Relaxed structures from a DFT study of interstitial Cl in amorphous In-Ga oxide (In:Ga = 3:1)

They can include metastable forms and reference structures, such as a clean host or a free molecule. Learned potentials proposed many of the starting structures, and made any amorphous part.

A periodic cell (ClGa18In54O108, charge -1), relaxed in r2SCAN:
181
Lattice="13.2113 0 0 0 13.2113 0 0 0 13.2113" pbc="T T T"
In 11.036 6.995 0.071
In 6.271 7.407 0.134
O 1.7 12.067 0.19
O 11.508 1.169 0.433
O 12.303 11.657 0.362
O 2.866 3.772 0.545
In 7.532 0.394 0.57
O 0.9 1.486 0.592
O 9.531 3.735 0.639
In 8.405 10.01 0.62
In 5.375 11.088 0.67
O 12.071 8.793 0.839
O 7.564 5.845 1.118
In 2.704 0.36 1.195
O 12.287 5.53 1.165
In 0.615 10.524 1.233
O 5.704 3.957 1.424
O 1.578 7.147 1.351
In 10.713 12.424 1.389
O 4.936 6.97 1.688
O 7.6 8.329 1.816
Ga 12.77 1.753 1.854
O 6.613 1.547 2.032
O 10.182 6.974 2.046
O 8.986 0.056 2.076
O 7.117 11.082 2.084
O 4.382 12.516 2.056
In 3.306 8.168 2.161
O 4.693 9.798 2.241
O 9.79 10.566 2.237
Ga 2.557 3.498 2.291
In 10.671 4.68 2.289
Ga 0.266 6.318 2.322
Ga 5.053 5.325 2.433
Ga 8.408 6.704 2.534
O 2.066 9.93 2.604
O 3.544 1.889 2.671
In 11.105 9.012 2.733
O 11.58 2.839 2.815
O 12.105 0.231 2.852
In 7.259 3.355 2.909
O 1.008 2.674 3.046
O 3.341 4.987 3.043
O 12.71 10.433 3.154
O 1.74 12.823 3.191
O 8.818 4.762 3.296
O 12.759 7.708 3.332
In 6.401 9.255 3.274
Ga 8.373 11.841 3.296
In 5.363 0.649 3.427
In 3.372 11.341 3.598
O 0.733 5.312 3.791
O 6.163 4.975 3.852
In 10.591 1.154 4.089
O 2.771 7.886 4.171
In 13.175 12.149 4.199
In 2.279 1.355 4.31
O 8.787 2.267 4.25
O 8.277 7.27 4.301
In 0.944 9.061 4.29
O 11.276 5.096 4.435
O 9.742 12.42 4.445
O 6.989 12.754 4.388
In 12.913 3.622 4.604
O 7.902 10.116 4.589
O 5.684 7.823 4.661
O 5.948 2.239 4.771
In 2.474 5.791 4.793
O 10.713 8.739 4.809
O 4.816 10.54 4.869
O 3.842 0.104 5.003
In 11.908 6.99 5.143
Ga 8.94 8.706 5.238
In 9.608 4.01 5.327
O 1.383 10.922 5.295
In 6.802 6.227 5.426
O 3.016 3.753 5.51
O 11.342 2.537 5.609
In 7.629 1.205 5.713
O 12.003 12.979 5.693
O 0.997 2.002 5.776
Ga 4.793 3.239 5.782
In 4.222 8.665 5.766
O 0.506 7.771 5.933
In 6.586 11.172 5.932
In 10.157 12.004 6.406
O 5.796 4.564 6.541
O 8.618 5.541 6.482
O 3.289 6.673 6.455
O 0.501 4.529 6.588
O 8.449 2.891 6.934
O 9.119 0.474 7.038
In 12.642 1.236 7.033
O 11.256 6.326 7.003
O 8.831 8.374 7.05
O 6.294 13.083 6.978
In 4.254 0.171 7.125
Ga 1.895 3.274 7.093
O 4.142 2.196 7.236
O 3.014 9.345 7.282
O 8.312 11.107 7.272
O 5.698 9.791 7.368
In 1.579 10.936 7.376
O 6.266 6.901 7.525
Ga 9.605 6.808 7.717
In 1.746 7.785 7.675
Ga 12.618 5.386 7.782
In 4.514 5.695 7.847
In 7.556 4.46 8.046
O 11.056 11.051 7.959
O 3.391 11.793 7.995
O 0.554 12.731 8.074
Ga 9.482 1.835 8.306
O 0.941 2.161 8.403
Ga 6.536 8.455 8.395
O 2.9 4.233 8.467
O 0.433 9.535 8.535
O 11.313 1.717 8.561
In 9.514 9.86 8.703
In 7.448 12.549 8.667
O 0.442 6.574 8.806
Ga 4.365 10.357 8.808
O 11.8 4.462 9.084
O 3.363 6.9 9.093
O 5.777 4.489 9.184
O 8.819 5.884 9.168
O 10.437 7.887 9.189
In 4.334 2.755 9.334
In 12.521 11.505 9.433
Ga 1.526 0.496 9.495
O 8.712 3.226 9.49
O 3.318 0.868 9.64
O 7.872 8.82 9.636
O 5.686 11.683 9.644
O 8.686 0.681 9.672
O 5.95 1.397 9.676
In 12.454 8.201 9.743
O 5.34 8.905 9.801
In 12.672 2.765 9.981
In 1.97 5.498 10.038
O 3.045 9.748 10.064
O 8.529 11.258 10.113
In 10.135 4.548 10.275
O 11.501 9.975 10.426
Ga 3.755 8.006 10.608
O 1.084 12.133 10.556
In 8.949 7.449 10.826
In 7.525 2.083 10.898
In 6.723 10.374 10.948
O 11.661 12.827 10.873
O 0.73 1.423 10.999
O 0.915 4.076 11
In 4.821 0.146 11.095
In 5.728 5.203 11.132
O 2.07 7.202 11.178
In 9.645 12.687 11.178
O 4.15 3.669 11.28
O 11.084 3.036 11.367
O 12.356 7.29 11.636
In 2.354 10.915 11.654
O 7.375 6.462 11.776
O 4.76 6.867 11.765
O 7.159 3.855 11.988
O 9.855 5.749 11.976
O 4.286 11.666 12.139
In 1.963 2.756 12.201
O 8.963 1.199 12.359
O 6.147 1.305 12.395
O 0.693 9.765 12.421
In 11.403 10.022 12.448
In 13.186 13.187 12.361
O 9.658 8.588 12.518
O 3.472 1.267 12.64
In 0.885 7.719 12.703
O 7.007 11.912 12.674
O 6.594 9.396 12.765
Ga 10.344 2.369 12.89
Ga 8.327 4.977 12.915
O 9.768 11.408 12.856
Cl 3.527 9.028 12.995
In 4.881 2.806 13.194

A periodic cell (ClGa18In54O108, charge -1), relaxed in HSE06:
181
Lattice="13.2113 0 0 0 13.2113 0 0 0 13.2113" pbc="T T T"
In 11.064 6.986 0.052
In 6.278 7.416 0.118
O 1.669 12.087 0.212
O 11.489 1.154 0.435
O 12.283 11.637 0.36
In 7.51 0.43 0.565
O 0.874 1.478 0.609
O 2.804 3.782 0.552
O 9.569 3.75 0.615
In 8.429 9.974 0.644
In 5.39 11.098 0.67
O 12.062 8.783 0.824
O 7.562 5.826 1.104
In 2.703 0.36 1.192
O 12.304 5.537 1.173
In 0.618 10.533 1.245
O 5.683 3.937 1.419
O 1.589 7.16 1.351
In 10.696 12.406 1.385
O 4.936 6.972 1.672
O 7.597 8.304 1.799
Ga 12.744 1.733 1.863
O 8.966 0.023 2.047
O 10.181 6.951 2.013
O 6.651 1.549 2.084
O 7.135 11.05 2.076
O 4.388 12.53 2.058
In 3.316 8.181 2.152
O 9.814 10.541 2.229
Ga 2.547 3.491 2.305
In 10.691 4.676 2.276
Ga 0.286 6.321 2.324
O 4.71 9.809 2.252
Ga 5.061 5.325 2.414
Ga 8.413 6.675 2.517
O 2.076 9.935 2.614
O 3.516 1.874 2.669
In 11.129 8.995 2.717
O 11.58 2.837 2.813
O 12.082 0.216 2.861
In 7.263 3.369 2.903
O 1.002 2.665 3.067
O 3.369 4.956 3.062
O 12.722 10.422 3.143
O 1.735 12.797 3.22
O 8.843 4.741 3.277
O 12.776 7.702 3.336
In 6.418 9.229 3.258
Ga 8.352 11.859 3.293
In 5.353 0.677 3.432
In 3.398 11.335 3.561
O 6.204 5.005 3.814
O 0.761 5.301 3.785
In 10.597 1.152 4.105
O 2.779 7.881 4.157
In 13.16 12.127 4.207
In 2.254 1.334 4.305
O 8.796 2.26 4.256
O 8.254 7.267 4.274
In 0.956 9.055 4.295
O 11.287 5.095 4.436
O 6.969 12.751 4.387
O 9.722 12.428 4.453
In 12.917 3.627 4.606
O 7.885 10.103 4.587
O 5.686 7.852 4.678
O 5.94 2.24 4.796
In 2.497 5.785 4.785
O 10.706 8.701 4.77
O 4.774 10.564 4.898
O 3.842 0.134 4.993
In 11.915 6.985 5.142
Ga 8.939 8.691 5.208
In 9.611 4.005 5.311
O 1.304 10.895 5.336
In 6.79 6.235 5.418
O 11.354 2.535 5.592
O 3.02 3.758 5.552
In 7.627 1.205 5.701
O 11.999 12.975 5.699
O 1.008 1.99 5.79
Ga 4.786 3.222 5.825
In 4.207 8.678 5.761
O 0.508 7.758 5.923
In 6.579 11.163 5.923
O 3.282 6.674 6.449
In 10.149 12.024 6.417
O 5.784 4.583 6.522
O 8.614 5.539 6.462
O 0.48 4.51 6.603
O 8.453 2.896 6.917
O 9.104 0.481 7.03
In 12.653 1.229 7.034
O 11.265 6.332 7.005
O 8.866 8.373 7.02
O 6.294 13.066 6.977
In 4.261 0.154 7.083
Ga 1.881 3.279 7.107
O 4.17 2.168 7.272
O 3.003 9.343 7.276
O 8.304 11.116 7.262
O 5.69 9.817 7.382
In 1.573 10.928 7.396
O 6.247 6.923 7.51
Ga 9.611 6.808 7.705
In 1.74 7.783 7.662
Ga 12.616 5.389 7.795
In 4.511 5.701 7.841
In 7.566 4.457 8.022
O 11.027 11.063 7.977
O 3.384 11.811 7.995
O 0.546 12.718 8.108
Ga 9.476 1.829 8.299
O 0.934 2.15 8.411
Ga 6.504 8.464 8.399
O 11.31 1.722 8.538
O 2.908 4.227 8.478
O 0.437 9.511 8.525
In 9.484 9.852 8.659
In 7.433 12.536 8.668
O 0.452 6.572 8.809
Ga 4.367 10.386 8.828
O 11.799 4.469 9.097
O 8.835 5.878 9.148
O 3.361 6.901 9.087
O 5.794 4.501 9.156
O 10.436 7.912 9.188
In 4.327 2.753 9.358
In 12.501 11.516 9.445
Ga 1.519 0.493 9.529
O 8.712 3.214 9.466
O 7.87 8.809 9.61
O 8.662 0.669 9.666
O 3.294 0.893 9.721
O 5.93 1.4 9.719
In 12.455 8.201 9.74
O 5.688 11.684 9.671
O 5.342 8.924 9.809
In 12.665 2.767 9.968
In 1.983 5.495 10.041
O 3.058 9.762 10.086
O 8.525 11.246 10.104
In 10.122 4.531 10.265
O 11.576 9.968 10.463
Ga 3.767 8.004 10.604
O 1.065 12.129 10.587
In 8.966 7.458 10.809
In 7.518 2.089 10.895
In 6.74 10.376 10.947
O 11.625 12.809 10.885
O 0.677 1.415 11.015
O 0.939 4.052 10.977
In 4.822 0.169 11.143
In 5.787 5.222 11.097
O 2.124 7.163 11.212
In 9.616 12.679 11.179
O 11.075 3.024 11.349
O 4.209 3.724 11.273
O 12.398 7.292 11.635
O 4.817 6.877 11.734
In 2.354 10.923 11.674
O 7.409 6.494 11.78
O 7.239 3.894 11.92
O 9.881 5.76 11.945
In 1.879 2.737 12.247
O 4.239 11.718 12.189
O 8.949 1.198 12.35
O 6.128 1.379 12.423
In 13.157 13.167 12.364
O 9.674 8.576 12.507
O 0.761 9.752 12.482
In 11.377 10.017 12.461
O 3.439 1.31 12.66
In 0.918 7.716 12.698
O 6.938 11.981 12.658
O 6.633 9.418 12.763
Ga 10.342 2.36 12.874
Ga 8.363 4.995 12.902
O 9.735 11.393 12.852
Cl 3.589 9.034 12.993
In 4.819 2.865 13.163

A periodic cell (Ga18In54O108), relaxed in r2SCAN:
180
Lattice="13.2113 0 0 0 13.2113 0 0 0 13.2113" pbc="T T T"
In 11.089 6.91 0.016
In 6.248 7.505 0.218
O 1.778 12.05 0.19
O 11.567 1.101 0.404
O 12.439 11.521 0.351
O 2.925 3.683 0.529
In 7.647 0.41 0.606
O 0.955 1.43 0.579
O 9.528 3.701 0.613
In 8.422 10.042 0.607
O 12.314 8.739 0.678
In 5.467 11.18 0.685
In 2.767 0.34 1.221
O 12.284 5.437 1.169
O 7.558 5.846 1.152
O 1.651 6.902 1.282
In 0.804 10.501 1.295
In 10.828 12.363 1.362
O 5.723 3.866 1.467
O 4.813 6.821 1.555
O 4.917 9.432 1.615
O 7.644 8.343 1.814
Ga 12.83 1.698 1.853
In 3.25 8.193 1.871
O 10.236 6.998 1.983
O 9.13 0.035 2.141
O 6.689 1.475 2.076
O 7.166 11.089 2.139
O 4.383 12.411 2.144
O 9.911 10.5 2.158
Ga 2.587 3.418 2.268
In 10.671 4.627 2.279
Ga 0.315 6.193 2.294
Ga 5.049 5.27 2.422
Ga 8.46 6.725 2.507
In 11.234 8.945 2.639
O 3.581 1.814 2.685
O 2.276 9.974 2.701
O 11.573 2.772 2.759
O 12.132 0.179 2.853
In 7.256 3.331 2.935
O 1.022 2.624 3.021
O 3.372 4.851 3.072
O 12.833 10.361 3.131
In 6.348 9.287 3.2
O 1.712 12.872 3.233
O 8.847 4.723 3.294
O 12.848 7.645 3.257
In 5.412 0.587 3.445
Ga 8.459 11.785 3.36
O 0.725 5.233 3.805
In 10.484 1.134 3.904
O 6.16 4.949 3.86
In 3.265 11.47 3.857
O 2.868 7.789 4.007
In 1.069 8.978 4.232
In 13.171 12.102 4.207
O 8.742 2.254 4.274
O 8.39 7.2 4.295
In 2.328 1.385 4.359
O 7.061 12.729 4.416
O 11.297 5.031 4.464
O 7.971 10.089 4.535
O 9.843 12.373 4.497
In 12.909 3.532 4.603
O 5.787 7.806 4.599
O 4.924 10.43 4.624
In 2.491 5.752 4.737
O 10.803 8.699 4.724
O 5.958 2.191 4.776
O 3.855 0.061 5.085
In 11.973 6.942 5.089
Ga 9.027 8.685 5.159
O 1.501 10.886 5.25
In 9.627 3.956 5.335
In 6.871 6.198 5.394
O 11.33 2.382 5.537
O 3.023 3.66 5.506
In 4.243 8.579 5.636
In 7.636 1.187 5.764
O 0.975 1.962 5.773
Ga 4.828 3.222 5.783
O 0.616 7.672 5.836
In 6.632 11.139 5.878
O 12.166 12.729 5.874
O 3.332 6.631 6.395
O 5.853 4.53 6.548
O 8.678 5.508 6.506
In 10.256 12.005 6.493
O 0.493 4.469 6.569
In 12.668 1.162 7.048
O 8.478 2.87 6.979
O 11.344 6.415 7.023
O 8.935 8.354 6.989
O 6.319 13.039 6.98
O 9.119 0.431 7.108
Ga 1.894 3.252 7.098
O 3.106 9.298 7.218
O 8.373 11.08 7.215
In 4.305 0.194 7.278
O 4.24 2.208 7.268
O 5.746 9.805 7.287
In 1.618 10.896 7.331
O 6.3 6.891 7.453
In 1.793 7.751 7.612
Ga 9.667 6.8 7.693
Ga 12.642 5.352 7.755
In 4.551 5.679 7.811
O 3.424 11.74 7.958
In 7.592 4.476 8.082
O 11.05 11.059 8.181
O 0.628 12.663 8.154
Ga 9.506 1.839 8.335
Ga 6.529 8.443 8.318
O 0.974 2.119 8.392
O 2.918 4.227 8.448
O 0.471 9.447 8.373
O 11.338 1.686 8.571
In 9.455 9.809 8.606
In 7.534 12.528 8.629
Ga 4.384 10.321 8.737
O 0.513 6.51 8.753
O 11.816 4.44 9.058
O 3.403 6.866 9.076
O 5.806 4.578 9.228
O 8.916 5.927 9.172
In 4.366 2.803 9.345
O 10.511 8.03 9.309
Ga 1.587 0.428 9.525
O 8.745 3.256 9.538
In 12.684 11.349 9.49
O 3.383 0.833 9.576
O 7.857 8.779 9.569
O 5.73 11.707 9.606
O 8.685 0.697 9.699
O 5.96 1.453 9.703
O 5.33 8.905 9.699
In 12.579 8.053 9.767
In 12.725 2.753 9.955
In 2.001 5.491 10.045
O 3.068 9.749 10.087
O 8.572 11.226 10.1
In 10.2 4.558 10.311
Ga 3.723 8.024 10.551
O 1.231 12.078 10.651
In 8.903 7.449 10.836
In 7.537 2.115 10.929
O 12.608 9.79 10.893
In 6.727 10.363 10.883
O 11.709 12.599 10.914
O 0.747 1.372 10.979
O 0.974 4.031 10.98
In 4.865 0.126 11.076
O 1.995 7.294 11.08
In 9.68 12.702 11.14
In 5.64 5.329 11.176
O 4.133 3.731 11.276
O 11.16 3.029 11.376
O 12.429 6.994 11.617
O 7.308 6.488 11.811
O 4.678 7.06 11.835
In 2.505 10.839 11.754
O 7.039 3.869 12.03
O 9.78 5.735 11.986
O 4.442 11.546 12.102
In 1.991 2.699 12.192
In 0.049 13.111 12.348
O 6.202 1.248 12.41
O 9.018 1.202 12.355
In 11.341 10.023 12.442
O 9.75 8.579 12.48
O 3.533 1.208 12.604
O 6.78 9.354 12.631
In 0.865 7.653 12.72
O 9.821 11.434 12.838
O 7.139 11.896 12.765
Ga 10.411 2.353 12.892
Ga 8.263 4.959 12.936
In 4.951 2.804 13.139
O 2.022 9.335 13.185
